Relaxed point defects in AlVFe2 (P4/mmm)

Each is one defect in a periodic cell, named by the atoms that it adds and removes. Nearby atoms may have rearranged, and its site needn't be the most stable one. Unless it was free, the lattice is the bulk crystal's, which may come from another functional.

One Al vacancy (Al24Fe50V25, net moment 3 μB), relaxed in r2SCAN:
99
Lattice="-3.9981 -7.9961 0 -7.9961 3.9981 0 -11.9942 -11.9942 -14.1577" pbc="T T T"
Al -19.99 -11.995 -14.155
Fe -15.993 -17.99 -12.741
Fe -17.992 -15.996 -12.736
Fe -13.993 -15.994 -12.737
Fe -19.991 -13.993 -12.733
Fe -15.991 -13.997 -12.736
Fe -17.988 -11.995 -12.735
Fe -13.995 -11.998 -12.737
Fe -19.99 -9.999 -12.737
Fe -15.99 -9.998 -12.737
Fe -17.988 -7.999 -12.736
V -15.991 -15.989 -11.318
Al -17.993 -13.997 -11.328
Al -13.991 -13.992 -11.327
V -19.993 -11.995 -11.318
V -15.995 -11.999 -11.322
V -11.994 -12.002 -11.321
Al -17.991 -9.993 -11.327
Al -13.991 -10.001 -11.329
Al -9.995 -9.999 -11.328
V -15.986 -7.999 -11.322
Fe -15.991 -14.011 -9.898
Fe -11.994 -13.964 -9.883
Fe -17.991 -11.994 -9.907
Fe -13.963 -11.995 -9.874
Fe -15.982 -10 -9.902
Fe -11.994 -10.04 -9.898
Fe -18.023 -7.994 -9.875
Fe -13.988 -8.003 -9.901
Fe -9.997 -7.999 -9.902
Fe -16.002 -5.997 -9.901
Al -15.996 -12.004 -8.483
V -17.983 -10.004 -8.522
V -13.983 -9.983 -8.486
V -10.004 -9.978 -8.486
Al -15.996 -7.994 -8.487
Al -7.986 -7.989 -8.482
V -13.995 -6.008 -8.511
V -10.001 -6.014 -8.522
Fe -11.994 -11.907 -8.411
Al -11.995 -8.067 -8.433
Fe -13.982 -11.995 -7.105
Fe -10.008 -11.984 -7.105
Fe -16.001 -9.997 -7.082
Fe -7.996 -9.987 -7.082
Fe -14.026 -8.008 -7.08
Fe -9.96 -7.994 -7.082
Fe -11.995 -6.02 -7.078
Fe -7.986 -5.939 -7.098
Fe -13.991 -3.998 -7.08
V -13.963 -9.989 -5.664
V -10.023 -9.985 -5.664
Al -11.994 -8.072 -5.726
Al -15.999 -7.993 -5.672
Al -7.987 -7.989 -5.675
Al -11.994 -4.004 -5.677
Al -7.996 -3.918 -5.714
V -13.996 -6.007 -5.638
V -9.995 -6.004 -5.634
V -5.993 -5.995 -5.634
Fe -8.007 -9.993 -4.257
Fe -13.991 -8 -4.257
Fe -9.998 -7.994 -4.258
Fe -5.995 -7.994 -4.254
Fe -11.992 -6.015 -4.262
Fe -7.994 -5.979 -4.262
Fe -9.991 -4.001 -4.257
Fe -6.001 -3.997 -4.256
Fe -11.984 -2.003 -4.259
Fe -7.997 -1.995 -4.218
V -7.998 -7.994 -2.84
Al -13.993 -5.999 -2.829
Al -9.994 -5.998 -2.827
Al -5.996 -5.996 -2.827
V -11.99 -4.002 -2.841
V -7.996 -3.994 -2.84
V -3.998 -3.998 -2.841
Al -9.995 -2.002 -2.823
Al -5.997 -1.999 -2.823
V -7.997 -0.004 -2.839
Fe -5.996 -7.997 -1.417
Fe -7.996 -5.999 -1.415
Fe -3.997 -6 -1.416
Fe -9.996 -4.001 -1.413
Fe -5.996 -4 -1.414
Fe -7.996 -2 -1.399
Fe -3.998 -1.999 -1.416
Fe -9.996 0 -1.414
Fe -5.996 0.001 -1.413
Fe -7.996 1.999 -1.414
V -5.995 -6 -0.002
Al -7.995 -4.001 0.001
Al -3.998 -3.999 -0.001
V -9.995 -2.001 0.001
V -5.999 -2 -0.001
V -1.998 -2.001 -0.002
Al -3.998 -0.002 -0.001
Al 0 -0.002 0.001
V -5.996 1.997 -0.001
